Relaxed structures: Ba3Au4

The outermost plane of Au on both faces of a (010) film of Ba3Au4 was replaced by Ni, Cu or Ag. The film has 35 atoms in its cell. They relaxed, at the in-plane lattice that an earlier step gave it.

A (010) film of Ba3Au4, about 12 Å thick, relaxed in PBEsol:
35
Lattice="20.8155 0 0 0 4.355 0 0 0 22.334" pbc="T T F"
Ba 3.731 0 6.45
Ba 17.084 0 6.45
Au 7.412 0 6.576
Au 13.404 0 6.576
Au 1.352 2.178 6.649
Au 19.463 2.178 6.649
Ba 10.408 2.178 6.78
Ba 0 0 8.847
Au 3.155 2.178 8.814
Ba 6.591 2.178 8.792
Ba 14.225 2.178 8.792
Au 17.66 2.178 8.814
Au 9.028 0 8.897
Au 11.788 0 8.897
Ba 3.855 0 11.167
Au 7.297 0 11.167
Au 13.519 0 11.167
Ba 16.96 0 11.167
Au 1.396 2.178 11.167
Ba 10.408 2.178 11.167
Au 19.419 2.178 11.167
Au 9.028 0 13.437
Au 11.788 0 13.437
Ba 0 0 13.487
Au 3.155 2.178 13.52
Ba 6.591 2.178 13.542
Ba 14.225 2.178 13.542
Au 17.66 2.178 13.52
Ba 10.408 2.178 15.554
Au 1.352 2.178 15.685
Au 19.463 2.178 15.685
Au 7.412 0 15.758
Au 13.404 0 15.758
Ba 3.731 0 15.884
Ba 17.084 0 15.884

A (010) film of Ba3Au4, about 12 Å thick, relaxed in r2SCAN:
35
Lattice="20.8155 0 0 0 4.355 0 0 0 22.334" pbc="T T F"
Ba 3.752 0 6.266
Ba 17.064 0 6.266
Au 7.435 0 6.429
Au 13.38 0 6.429
Au 1.363 2.178 6.472
Au 19.452 2.178 6.472
Ba 10.408 2.178 6.632
Au 3.159 2.178 8.709
Ba 6.589 2.178 8.726
Ba 14.227 2.178 8.726
Au 17.657 2.178 8.709
Ba 0 0 8.751
Au 9.023 0 8.838
Au 11.792 0 8.838
Ba 3.825 0 11.167
Au 7.276 0 11.167
Au 13.54 0 11.167
Ba 16.99 0 11.167
Au 1.394 2.178 11.167
Ba 10.408 2.178 11.167
Au 19.421 2.178 11.167
Au 9.023 0 13.496
Au 11.792 0 13.496
Ba 0 0 13.583
Au 3.159 2.178 13.625
Ba 6.589 2.178 13.608
Ba 14.227 2.178 13.608
Au 17.657 2.178 13.625
Ba 10.408 2.178 15.702
Au 7.435 0 15.905
Au 13.38 0 15.905
Au 1.363 2.178 15.862
Au 19.452 2.178 15.862
Ba 3.752 0 16.068
Ba 17.064 0 16.068

A (010) film of Ba3Au4, about 12 Å thick, with Ni for the outermost Au, spin-polarized, relaxed in PBEsol:
35
Lattice="20.8155 0 0 0 4.355 0 0 0 22.4358" pbc="T T F"
Ba 2.887 0 6.388
Ba 17.928 0 6.388
Ba 10.408 2.178 6.802
Ni 7.801 0 6.918
Ni 13.014 0 6.918
Ni 1.137 2.178 7.241
Ni 19.678 2.178 7.241
Ba 6.528 2.178 8.577
Ba 14.287 2.178 8.577
Au 3.055 2.178 8.851
Au 17.761 2.178 8.851
Au 9.05 0 9.011
Au 11.766 0 9.011
Ba 0 0 9.107
Ba 3.963 0 11.218
Au 7.325 0 11.218
Au 13.49 0 11.218
Ba 16.853 0 11.218
Au 1.439 2.178 11.218
Ba 10.408 2.178 11.218
Au 19.377 2.178 11.218
Ba 0 0 13.329
Au 9.05 0 13.425
Au 11.766 0 13.425
Au 3.055 2.178 13.585
Au 17.761 2.178 13.585
Ba 6.528 2.178 13.859
Ba 14.287 2.178 13.859
Ni 1.137 2.178 15.195
Ni 19.678 2.178 15.195
Ni 7.801 0 15.518
Ni 13.014 0 15.518
Ba 10.408 2.178 15.634
Ba 2.887 0 16.048
Ba 17.928 0 16.048

A (010) film of Ba3Au4, about 12 Å thick, with Ni for the outermost Au, spin-polarized, relaxed in r2SCAN:
35
Lattice="20.8155 0 0 0 4.355 0 0 0 22.4358" pbc="T T F"
Ba 2.912 0 6.219
Ba 17.903 0 6.219
Ba 10.408 2.178 6.661
Ni 7.785 0 6.767
Ni 13.03 0 6.767
Ni 1.138 2.178 7.089
Ni 19.678 2.178 7.089
Ba 6.517 2.178 8.528
Ba 14.298 2.178 8.528
Au 3.044 2.178 8.746
Au 17.771 2.178 8.746
Au 9.032 0 8.908
Au 11.783 0 8.908
Ba 0 0 9.018
Ba 3.943 0 11.218
Au 7.331 0 11.218
Au 13.484 0 11.218
Ba 16.873 0 11.218
Au 1.443 2.178 11.218
Ba 10.408 2.178 11.218
Au 19.372 2.178 11.218
Ba 0 0 13.418
Au 9.032 0 13.528
Au 11.783 0 13.528
Au 3.044 2.178 13.69
Au 17.771 2.178 13.69
Ba 6.517 2.178 13.908
Ba 14.298 2.178 13.908
Ni 1.138 2.178 15.347
Ni 19.678 2.178 15.347
Ni 7.785 0 15.668
Ni 13.03 0 15.668
Ba 10.408 2.178 15.775
Ba 2.912 0 16.217
Ba 17.903 0 16.217

A (010) film of Ba3Au4, about 12 Å thick, with Cu for the outermost Au, relaxed in PBEsol:
35
Lattice="20.8155 0 0 0 4.355 0 0 0 22.4358" pbc="T T F"
Ba 3.563 0 6.53
Ba 17.252 0 6.53
Cu 7.6 0 6.755
Cu 13.215 0 6.755
Ba 10.408 2.178 6.823
Cu 1.188 2.178 6.944
Cu 19.627 2.178 6.944
Au 3.011 2.178 8.792
Au 17.804 2.178 8.792
Au 9.011 0 8.888
Au 11.805 0 8.888
Ba 6.557 2.178 8.852
Ba 14.259 2.178 8.852
Ba 0 0 9.004
Ba 3.849 0 11.218
Au 7.343 0 11.218
Au 13.473 0 11.218
Ba 16.966 0 11.218
Au 1.407 2.178 11.218
Ba 10.408 2.178 11.218
Au 19.409 2.178 11.218
Ba 0 0 13.432
Au 9.011 0 13.548
Au 11.805 0 13.548
Au 3.011 2.178 13.643
Ba 6.557 2.178 13.584
Ba 14.259 2.178 13.584
Au 17.804 2.178 13.643
Cu 1.188 2.178 15.492
Cu 19.627 2.178 15.492
Ba 10.408 2.178 15.613
Cu 7.6 0 15.681
Cu 13.215 0 15.681
Ba 3.563 0 15.906
Ba 17.252 0 15.906

A (010) film of Ba3Au4, about 12 Å thick, with Cu for the outermost Au, relaxed in r2SCAN:
35
Lattice="20.8155 0 0 0 4.355 0 0 0 22.4358" pbc="T T F"
Ba 3.581 0 6.35
Ba 17.235 0 6.35
Cu 7.59 0 6.64
Cu 13.225 0 6.64
Ba 10.408 2.178 6.664
Cu 1.188 2.178 6.798
Cu 19.628 2.178 6.798
Au 3.006 2.178 8.681
Au 17.81 2.178 8.681
Au 9.004 0 8.803
Au 11.812 0 8.803
Ba 6.551 2.178 8.793
Ba 14.265 2.178 8.793
Ba 0 0 8.925
Ba 3.831 0 11.218
Au 7.327 0 11.218
Au 13.489 0 11.218
Ba 16.985 0 11.218
Au 1.41 2.178 11.218
Ba 10.408 2.178 11.218
Au 19.405 2.178 11.218
Ba 0 0 13.511
Au 9.004 0 13.633
Au 11.812 0 13.633
Ba 6.551 2.178 13.643
Ba 14.265 2.178 13.643
Au 3.006 2.178 13.755
Au 17.81 2.178 13.755
Cu 1.188 2.178 15.637
Cu 19.628 2.178 15.637
Cu 7.59 0 15.796
Cu 13.225 0 15.796
Ba 10.408 2.178 15.772
Ba 3.581 0 16.086
Ba 17.235 0 16.086

A (010) film of Ba3Au4, about 12 Å thick, with Ag for the outermost Au, relaxed in PBEsol:
35
Lattice="20.8155 0 0 0 4.355 0 0 0 22.4358" pbc="T T F"
Ba 3.81 0 6.524
Ag 7.477 0 6.541
Ag 13.339 0 6.541
Ba 17.006 0 6.524
Ag 1.338 2.178 6.643
Ag 19.478 2.178 6.643
Ba 10.408 2.178 6.808
Au 3.112 2.178 8.821
Au 17.704 2.178 8.821
Au 9.018 0 8.886
Au 11.798 0 8.886
Ba 6.592 2.178 8.904
Ba 14.223 2.178 8.904
Ba 0 0 8.96
Ba 3.839 0 11.218
Au 7.35 0 11.218
Au 13.466 0 11.218
Ba 16.976 0 11.218
Au 1.404 2.178 11.218
Ba 10.408 2.178 11.218
Au 19.412 2.178 11.218
Ba 0 0 13.476
Ba 6.592 2.178 13.531
Ba 14.223 2.178 13.531
Au 9.018 0 13.55
Au 11.798 0 13.55
Au 3.112 2.178 13.615
Au 17.704 2.178 13.615
Ba 10.408 2.178 15.628
Ag 1.338 2.178 15.793
Ag 19.478 2.178 15.793
Ba 3.81 0 15.912
Ag 7.477 0 15.895
Ag 13.339 0 15.895
Ba 17.006 0 15.912

A (010) film of Ba3Au4, about 12 Å thick, with Ag for the outermost Au, relaxed in r2SCAN:
35
Lattice="20.8155 0 0 0 4.355 0 0 0 22.4358" pbc="T T F"
Ba 3.826 0 6.332
Ba 16.99 0 6.332
Ag 7.486 0 6.406
Ag 13.33 0 6.406
Ag 1.342 2.178 6.47
Ag 19.474 2.178 6.47
Ba 10.408 2.178 6.657
Au 3.112 2.178 8.708
Au 17.703 2.178 8.708
Au 9.012 0 8.818
Au 11.803 0 8.818
Ba 6.587 2.178 8.841
Ba 14.229 2.178 8.841
Ba 0 0 8.87
Ba 3.813 0 11.218
Au 7.326 0 11.218
Au 13.49 0 11.218
Ba 17.003 0 11.218
Au 1.4 2.178 11.218
Ba 10.408 2.178 11.218
Au 19.415 2.178 11.218
Ba 0 0 13.566
Au 9.012 0 13.618
Au 11.803 0 13.618
Ba 6.587 2.178 13.595
Ba 14.229 2.178 13.595
Au 3.112 2.178 13.728
Au 17.703 2.178 13.728
Ba 10.408 2.178 15.778
Ag 7.486 0 16.03
Ag 13.33 0 16.03
Ag 1.342 2.178 15.966
Ag 19.474 2.178 15.966
Ba 3.826 0 16.104
Ba 16.99 0 16.104
